Relaxed point defects in PdZnBe4 (Pmma)

Each is one defect in a periodic cell, named by the atoms that it adds and removes. Nearby atoms may have rearranged, and its site needn't be the most stable one. Unless it was free, the lattice is the bulk crystal's, which may come from another functional.

One interstitial H atom (Be16HPd4Zn4), relaxed in r2SCAN with the lattice free:
25
Lattice="4.3978 4.3865 0.0207 0 8.773 0.0414 0 -21.9032 6.1072" pbc="T T T"
Be 0.009 2.204 0.026
Be 2.189 2.204 0.026
Pd 1.099 0.109 0.937
Pd 1.099 4.403 0.898
Be 3.301 -1.065 1.5
Be 3.299 1.088 1.542
Be 3.295 3.321 1.52
Be 3.297 5.474 1.562
Zn 1.099 -6.54 2.351
Zn 1.099 -2.192 2.377
Be 0 -8.783 3.072
Be 2.198 -8.783 3.072
Be 2.202 -4.37 3.1
Be 4.394 0.017 3.12
Zn 3.298 -6.575 3.825
Zn 3.297 -2.188 3.846
Be 1.099 -14.264 4.57
Be 1.099 -7.736 4.634
Be 1.099 -12.076 4.67
Be 1.099 -9.841 4.664
Pd 3.297 -13.153 5.286
Pd 3.299 -8.766 5.306
Be 2.246 -15.444 6.099
H 1.099 -14.413 6.092
Be 4.349 -11.057 6.119
